Relaxed structures from a DFT study of Mo(NMe2)4 adsorbed on Ru(0001), with a quarter layer of O in hcp hollows (2×2)

They can include metastable forms and reference structures, such as a clean host or a free molecule. Learned potentials proposed many of the starting structures, and made any amorphous part.

A slab (C8H24MoN4O4Ru64), relaxed in r2SCAN+rVV10 with the first 32 atoms held:
105
Lattice="10.788 0 0 -5.394 9.3427 0 0 0 31" pbc="T T F"
Ru 0 1.557 5
Ru 2.697 1.557 5
Ru 5.394 1.557 5
Ru 8.091 1.557 5
Ru -1.349 3.893 5
Ru 1.349 3.893 5
Ru 4.045 3.893 5
Ru 6.743 3.893 5
Ru -2.697 6.229 5
Ru 0 6.229 5
Ru 2.697 6.229 5
Ru 5.394 6.229 5
Ru -4.045 8.564 5
Ru -1.349 8.564 5
Ru 1.349 8.564 5
Ru 4.045 8.564 5
Ru 1.349 0.779 7.126
Ru 4.045 0.779 7.126
Ru 6.743 0.779 7.126
Ru 9.44 0.779 7.126
Ru 0 3.114 7.126
Ru 2.697 3.114 7.126
Ru 5.394 3.114 7.126
Ru 8.091 3.114 7.126
Ru -1.349 5.45 7.126
Ru 1.349 5.45 7.126
Ru 4.045 5.45 7.126
Ru 6.743 5.45 7.126
Ru -2.697 7.786 7.126
Ru 0 7.786 7.126
Ru 2.697 7.786 7.126
Ru 5.394 7.786 7.126
Ru 0.007 1.557 9.212
Ru 5.398 1.555 9.206
Ru 6.724 3.895 9.25
Ru -2.692 6.208 9.198
Ru 2.702 6.229 9.218
Ru 2.707 1.526 9.267
Ru 8.099 1.528 9.27
Ru -1.32 3.897 9.255
Ru 1.327 3.908 9.259
Ru 4.073 3.903 9.259
Ru 0.006 6.225 9.269
Ru 5.397 6.222 9.264
Ru -4.04 8.577 9.256
Ru -1.351 8.581 9.259
Ru 1.356 8.567 9.293
Ru 4.045 8.565 9.287
Ru 1.429 0.76 11.35
Ru 2.699 3.117 11.26
Ru 8.096 3.122 11.259
Ru 0.001 3.223 11.341
Ru 5.396 3.218 11.336
Ru -1.28 5.394 11.331
Ru 1.281 5.404 11.341
Ru 4.123 5.397 11.339
Ru 6.68 5.39 11.321
Ru -2.697 7.844 11.323
Ru 3.955 0.74 11.369
Ru 6.833 0.743 11.355
Ru 9.366 0.75 11.356
Ru -0.038 7.791 11.407
Ru 5.441 7.771 11.397
Ru 2.7 7.881 11.359
O 0.015 1.612 12.489
O 5.413 1.607 12.472
O 2.71 6.228 12.477
O -2.707 6.25 12.591
N -0.427 7.748 13.626
N 5.821 7.678 13.598
H 5.94 5.548 13.733
H -0.469 5.619 13.74
H 3.573 1.731 13.757
Mo -2.656 8.028 13.798
H 1.124 6.354 13.981
H 3.922 8.531 13.992
H -0.126 0.334 14.082
H 5.366 0.436 14.137
H 4.345 6.229 14.065
C 5.42 6.392 14.187
C 0.055 6.471 14.176
H 1.367 8.701 14.236
H 1.948 2.236 14.268
H 7.833 4.914 14.289
C 4.97 8.657 14.297
C 0.285 8.778 14.408
C 2.848 1.679 14.563
N 2.509 0.296 14.888
C -2.694 5.278 15.278
H -0.085 6.447 15.262
H 5.645 6.397 15.263
N -2.567 6.726 15.311
H 3.274 2.168 15.449
H 5.006 8.484 15.379
H 0.105 8.619 15.479
H -1.751 4.804 15.58
H 7.326 4.947 15.99
H 0.959 1.031 16.1
C 1.794 0.325 16.162
H -3.992 8.692 16.428
C -2.098 7.101 16.639
H -1.764 8.133 16.678
H -1.259 6.463 16.945
H 2.46 0.676 16.96
H -2.89 6.956 17.387

A slab (C8H24MoN4O4Ru64), relaxed in r2SCAN+rVV10 with the first 32 atoms held:
105
Lattice="10.788 0 0 -5.394 9.3427 0 0 0 31" pbc="T T F"
Ru 0 1.557 5
Ru 2.697 1.557 5
Ru 5.394 1.557 5
Ru 8.091 1.557 5
Ru -1.349 3.893 5
Ru 1.349 3.893 5
Ru 4.045 3.893 5
Ru 6.743 3.893 5
Ru -2.697 6.229 5
Ru 0 6.229 5
Ru 2.697 6.229 5
Ru 5.394 6.229 5
Ru -4.045 8.564 5
Ru -1.349 8.564 5
Ru 1.349 8.564 5
Ru 4.045 8.564 5
Ru 1.349 0.779 7.126
Ru 4.045 0.779 7.126
Ru 6.743 0.779 7.126
Ru 9.44 0.779 7.126
Ru 0 3.114 7.126
Ru 2.697 3.114 7.126
Ru 5.394 3.114 7.126
Ru 8.091 3.114 7.126
Ru -1.349 5.45 7.126
Ru 1.349 5.45 7.126
Ru 4.045 5.45 7.126
Ru 6.743 5.45 7.126
Ru -2.697 7.786 7.126
Ru 0 7.786 7.126
Ru 2.697 7.786 7.126
Ru 5.394 7.786 7.126
Ru 0.011 1.546 9.211
Ru 8.104 1.531 9.249
Ru 5.39 1.553 9.225
Ru 6.72 3.904 9.249
Ru -2.694 6.213 9.202
Ru 2.704 6.223 9.209
Ru 2.712 1.528 9.279
Ru -1.324 3.912 9.26
Ru 1.327 3.902 9.268
Ru 4.063 3.898 9.265
Ru -0.001 6.195 9.258
Ru 5.397 6.226 9.271
Ru -4.037 8.598 9.259
Ru -1.357 8.606 9.255
Ru 1.372 8.57 9.258
Ru 4.057 8.566 9.275
Ru 8.092 3.121 11.249
Ru 6.862 0.74 11.317
Ru 9.361 0.738 11.335
Ru 2.698 3.097 11.274
Ru -0.012 3.203 11.349
Ru 5.406 3.229 11.334
Ru 4.103 5.386 11.339
Ru 6.67 5.405 11.33
Ru -0.003 7.764 11.267
Ru -2.712 7.856 11.289
Ru 2.694 7.861 11.323
Ru 1.423 0.74 11.41
Ru -1.297 5.408 11.361
Ru 1.25 5.382 11.351
Ru 5.397 7.746 11.497
Ru 4.003 0.707 11.566
O -0.064 1.593 12.49
O 5.571 1.658 12.472
O 2.656 6.198 12.473
O -2.786 6.342 12.594
H -0.521 7.356 13.153
H 0.647 8.709 13.601
N -1.414 9.259 13.639
N 5.318 7.502 13.683
Mo -3.454 8.253 13.696
H 1.902 2.134 13.796
H 5.92 5.465 13.82
C -0.346 8.274 13.78
H 3.257 7.936 13.868
H 9.725 0.003 14.029
H 4.198 5.746 14.115
H 3.873 1.931 14.307
C 5.202 6.154 14.263
C 4.216 8.288 14.258
H -2.919 5.175 14.39
C 4.285 0.978 14.621
H 5.363 1.11 14.725
C 1.429 1.839 14.731
H 0.42 2.263 14.741
H -0.322 7.837 14.786
N 1.368 0.393 14.868
H -1.312 5.58 14.985
C -2.39 5.715 15.166
N -2.743 7.129 15.22
H 5.402 6.215 15.342
H 4.182 8.148 15.344
H 3.873 0.721 15.6
H 1.987 2.274 15.572
H -2.616 5.251 16.135
C 0.764 0.127 16.17
H -0.226 0.592 16.231
H -4.729 8.404 16.361
C -2.268 7.627 16.501
H -2.36 8.703 16.585
H -1.211 7.365 16.653
H 1.37 0.575 16.969
H -2.825 7.163 17.327

A slab (C8H24MoN4O4Ru64), relaxed in rev-vdW-DF2 with the first 32 atoms held:
105
Lattice="10.8452 0 0 -5.4226 9.3922 0 0 0 31.1643" pbc="T T F"
Ru 0 1.565 5.027
Ru 2.711 1.565 5.027
Ru 5.423 1.565 5.027
Ru 8.134 1.565 5.027
Ru -1.356 3.914 5.027
Ru 1.356 3.914 5.027
Ru 4.066 3.914 5.027
Ru 6.779 3.914 5.027
Ru -2.711 6.262 5.027
Ru 0 6.262 5.027
Ru 2.711 6.262 5.027
Ru 5.423 6.262 5.027
Ru -4.066 8.609 5.027
Ru -1.356 8.609 5.027
Ru 1.356 8.609 5.027
Ru 4.066 8.609 5.027
Ru 1.356 0.783 7.164
Ru 4.066 0.783 7.164
Ru 6.779 0.783 7.164
Ru 9.49 0.783 7.164
Ru 0 3.131 7.164
Ru 2.711 3.131 7.164
Ru 5.423 3.131 7.164
Ru 8.134 3.131 7.164
Ru -1.356 5.479 7.164
Ru 1.356 5.479 7.164
Ru 4.066 5.479 7.164
Ru 6.779 5.479 7.164
Ru -2.711 7.827 7.164
Ru 0 7.827 7.164
Ru 2.711 7.827 7.164
Ru 5.423 7.827 7.164
Ru -2.707 6.241 9.247
Ru 2.72 1.536 9.315
Ru 8.141 1.539 9.317
Ru 0.007 1.565 9.262
Ru 5.426 1.563 9.257
Ru -1.33 3.918 9.302
Ru 1.336 3.927 9.306
Ru 4.092 3.923 9.305
Ru 6.761 3.915 9.297
Ru 0.005 6.261 9.317
Ru 2.716 6.263 9.266
Ru 5.425 6.258 9.312
Ru -4.064 8.623 9.306
Ru -1.356 8.625 9.307
Ru 1.361 8.611 9.341
Ru 4.068 8.609 9.335
Ru 2.714 3.135 11.321
Ru 8.138 3.139 11.321
Ru 3.979 0.745 11.429
Ru 6.868 0.748 11.413
Ru 1.436 0.764 11.414
Ru 9.418 0.756 11.413
Ru 0 3.236 11.401
Ru 5.424 3.232 11.395
Ru -1.291 5.425 11.39
Ru 1.292 5.433 11.398
Ru 4.14 5.426 11.396
Ru 6.721 5.423 11.379
Ru -2.712 7.882 11.378
Ru 2.714 7.92 11.419
Ru -0.039 7.832 11.476
Ru 5.47 7.813 11.466
O 5.444 1.615 12.539
O 2.724 6.261 12.544
O 0.012 1.62 12.557
O -2.722 6.288 12.66
N 5.845 7.723 13.675
N -0.426 7.791 13.704
H 3.591 1.708 13.825
H -0.463 5.65 13.808
H 5.939 5.581 13.796
Mo -2.676 8.062 13.872
H 1.138 6.395 14.064
H 3.946 8.602 14.072
H -0.107 0.347 14.164
H 5.406 0.442 14.205
H 4.345 6.285 14.152
H 7.844 4.936 14.344
C 5.432 6.435 14.265
C 0.059 6.509 14.254
H 1.381 8.739 14.323
H 1.998 2.256 14.423
C 5.003 8.715 14.378
C 0.289 8.825 14.485
C 2.899 1.661 14.669
N 2.53 0.28 14.985
C -2.723 5.293 15.339
H 5.668 6.433 15.347
H -0.086 6.482 15.347
N -2.584 6.744 15.386
H 3.384 2.126 15.55
H 5.039 8.536 15.468
H -1.774 4.803 15.629
H 0.099 8.674 15.565
H 7.354 4.959 16.064
H 0.989 1.038 16.212
C 1.82 0.312 16.266
H -4.013 8.728 16.532
C -2.118 7.107 16.723
H -1.766 8.142 16.772
H -1.285 6.45 17.033
H 2.499 0.652 17.069
H -2.923 6.967 17.471

A slab (C8H24MoN4O4Ru64), relaxed in vdW-DF2 with the first 32 atoms held:
105
Lattice="11.1785 0 0 -5.5893 9.6809 0 0 0 32.1222" pbc="T T F"
Ru 0 1.613 5.181
Ru 2.795 1.613 5.181
Ru 5.589 1.613 5.181
Ru 8.384 1.613 5.181
Ru -1.398 4.034 5.181
Ru 1.398 4.034 5.181
Ru 4.191 4.034 5.181
Ru 6.987 4.034 5.181
Ru -2.795 6.455 5.181
Ru 0 6.455 5.181
Ru 2.795 6.455 5.181
Ru 5.589 6.455 5.181
Ru -4.191 8.874 5.181
Ru -1.398 8.874 5.181
Ru 1.398 8.874 5.181
Ru 4.191 8.874 5.181
Ru 1.398 0.807 7.384
Ru 4.191 0.807 7.384
Ru 6.987 0.807 7.384
Ru 9.782 0.807 7.384
Ru 0 3.227 7.384
Ru 2.795 3.227 7.384
Ru 5.589 3.227 7.384
Ru 8.384 3.227 7.384
Ru -1.398 5.647 7.384
Ru 1.398 5.647 7.384
Ru 4.191 5.647 7.384
Ru 6.987 5.647 7.384
Ru -2.795 8.068 7.384
Ru 0 8.068 7.384
Ru 2.795 8.068 7.384
Ru 5.589 8.068 7.384
Ru 0.008 1.613 9.537
Ru 5.594 1.611 9.533
Ru -2.789 6.441 9.529
Ru 2.799 6.457 9.541
Ru 2.802 1.582 9.595
Ru 8.39 1.582 9.604
Ru -1.367 4.041 9.588
Ru 4.223 4.047 9.591
Ru 6.964 4.037 9.581
Ru 1.371 4.052 9.59
Ru 0.004 6.455 9.608
Ru 5.593 6.452 9.602
Ru -4.183 8.882 9.602
Ru -1.405 8.884 9.603
Ru 1.404 8.874 9.638
Ru 4.192 8.872 9.63
Ru 2.796 3.236 11.653
Ru 8.387 3.237 11.656
Ru -1.315 5.581 11.741
Ru 1.319 5.592 11.746
Ru 4.282 5.586 11.746
Ru 6.913 5.578 11.726
Ru 1.493 0.79 11.752
Ru 4.096 0.776 11.758
Ru 7.092 0.766 11.765
Ru 9.696 0.775 11.763
Ru -0.001 3.35 11.755
Ru 5.592 3.345 11.751
Ru -0.038 8.073 11.834
Ru 5.64 8.053 11.827
Ru -2.796 8.152 11.783
Ru 2.798 8.176 11.775
O 0.016 1.665 12.892
O 5.605 1.659 12.88
O 2.807 6.447 12.881
O -2.802 6.45 13.016
N -0.428 8.016 14.202
N 6.033 7.963 14.155
H 3.682 1.534 14.339
H 6 5.819 14.296
H -0.38 5.872 14.333
Mo -2.736 8.173 14.374
H 1.192 6.659 14.541
H 0.023 0.338 14.609
H 5.571 0.402 14.624
H 4.453 6.597 14.647
H 4.187 8.972 14.562
H 7.953 5.028 14.71
C 0.124 6.738 14.757
C 5.538 6.687 14.76
H 1.368 9.007 14.818
C 5.244 9.029 14.85
H 2.158 2.107 15.039
C 0.283 9.098 14.956
C 3.052 1.497 15.219
N 2.666 0.102 15.548
C -2.865 5.297 15.695
H 0.007 6.715 15.846
H 5.771 6.673 15.834
N -2.672 6.756 15.827
H -1.918 4.77 15.874
H 5.285 8.879 15.935
H 0.076 9.002 16.032
H 3.603 1.934 16.063
H 7.594 4.946 16.447
C 1.99 0.132 16.868
H 1.197 0.889 16.864
H -4.04 8.854 17.115
C -2.193 7.037 17.2
H -1.791 8.042 17.291
H -1.404 6.33 17.479
H 2.709 0.41 17.649
H -3.01 6.912 17.925
